Relaxed crystal structures

Sr6BiAl(BO3)6 (R-3), relaxed in HSE06:
{"group": "R-3", "cell": {"a": 12.283, "c": 9.14}, "sites": [["Sr", "18f", 0.043, 0.4701, 0.305], ["Bi", "3a", 0, 0, 0], ["Al", "3b", 0, 0, 0.5], ["B", "18f", 0.0543, 0.1909, 0.2476], ["O", "18f", 0.0024, 0.2595, 0.1995], ["O", "18f", 0.037, 0.8691, 0.1563], ["O", "18f", 0.0369, 0.1476, 0.3896]]}

Sr6YRh(BO3)6 (R-3), relaxed in HSE06:
{"group": "R-3", "cell": {"a": 12.266, "c": 9.103}, "sites": [["Sr", "18f", 0.0426, 0.4697, 0.3035], ["Y", "3a", 0, 0, 0], ["Rh", "3b", 0, 0, 0.5], ["B", "18f", 0.0539, 0.1919, 0.2417], ["O", "18f", 0.0043, 0.2616, 0.1899], ["O", "18f", 0.0352, 0.8749, 0.1532], ["O", "18f", 0.0396, 0.1607, 0.3897]]}

Sr6ScAl(BO3)6 (R-3), relaxed in HSE06:
{"group": "R-3", "cell": {"a": 12.067, "c": 9}, "sites": [["Sr", "18f", 0.0401, 0.4719, 0.3045], ["Sc", "3a", 0, 0, 0], ["Al", "3b", 0, 0, 0.5], ["B", "18f", 0.0542, 0.1859, 0.2392], ["O", "18f", 0.0086, 0.2631, 0.1927], ["O", "18f", 0.0303, 0.8774, 0.1429], ["O", "18f", 0.0425, 0.1496, 0.3862]]}

Sr6CdHf(BO3)6 (R-3), relaxed in HSE06:
{"group": "R-3", "cell": {"a": 12.311, "c": 9.33}, "sites": [["Sr", "18f", 0.0352, 0.4644, 0.3142], ["Cd", "3a", 0, 0, 0], ["Hf", "3b", 0, 0, 0.5], ["B", "18f", 0.0564, 0.1945, 0.2377], ["O", "18f", 0.0024, 0.2617, 0.1932], ["O", "18f", 0.0376, 0.8701, 0.1525], ["O", "18f", 0.0422, 0.1577, 0.382]]}

Sr6YAl(BO3)6 (R-3), relaxed in HSE06:
{"group": "R-3", "cell": {"a": 12.198, "c": 9.086}, "sites": [["Sr", "18f", 0.0425, 0.4713, 0.3047], ["Y", "3a", 0, 0, 0], ["Al", "3b", 0, 0, 0.5], ["B", "18f", 0.055, 0.1895, 0.2444], ["O", "18f", 0.0055, 0.2616, 0.1972], ["O", "18f", 0.0345, 0.8726, 0.1507], ["O", "18f", 0.0397, 0.1486, 0.3885]]}

Sr6YGa(BO3)6 (R-3), relaxed in HSE06:
{"group": "R-3", "cell": {"a": 12.231, "c": 9.134}, "sites": [["Sr", "18f", 0.0426, 0.4701, 0.3055], ["Y", "3a", 0, 0, 0], ["Ga", "3b", 0, 0, 0.5], ["B", "18f", 0.0546, 0.1915, 0.2425], ["O", "18f", 0.0032, 0.261, 0.1939], ["O", "18f", 0.0362, 0.8741, 0.1506], ["O", "18f", 0.0419, 0.1556, 0.388]]}

Sr6CaSn(BO3)6 (R-3), relaxed in HSE06:
{"group": "R-3", "cell": {"a": 12.381, "c": 9.192}, "sites": [["Sr", "18f", 0.034, 0.4641, 0.3081], ["Ca", "3a", 0, 0, 0], ["Sn", "3b", 0, 0, 0.5], ["B", "18f", 0.0545, 0.1925, 0.2415], ["O", "18f", 0.0048, 0.2616, 0.1909], ["O", "18f", 0.0356, 0.87, 0.1603], ["O", "18f", 0.0323, 0.1563, 0.3883]]}

Sr6CdZr(BO3)6 (R-3), relaxed in HSE06:
{"group": "R-3", "cell": {"a": 12.316, "c": 9.352}, "sites": [["Sr", "18f", 0.0357, 0.4641, 0.315], ["Cd", "3a", 0, 0, 0], ["Zr", "3b", 0, 0, 0.5], ["B", "18f", 0.0563, 0.195, 0.2374], ["O", "18f", 0.0012, 0.2613, 0.194], ["O", "18f", 0.0388, 0.8704, 0.1516], ["O", "18f", 0.0435, 0.1584, 0.3814]]}

Sr6CaZr(BO3)6 (R-3), relaxed in HSE06:
{"group": "R-3", "cell": {"a": 12.414, "c": 9.405}, "sites": [["Sr", "18f", 0.0391, 0.4611, 0.3187], ["Ca", "3a", 0, 0, 0], ["Zr", "3b", 0, 0, 0.5], ["B", "18f", 0.054, 0.1966, 0.2398], ["O", "18f", -0.0083, 0.2566, 0.2027], ["O", "18f", 0.0482, 0.8734, 0.1498], ["O", "18f", 0.0455, 0.158, 0.3821]]}
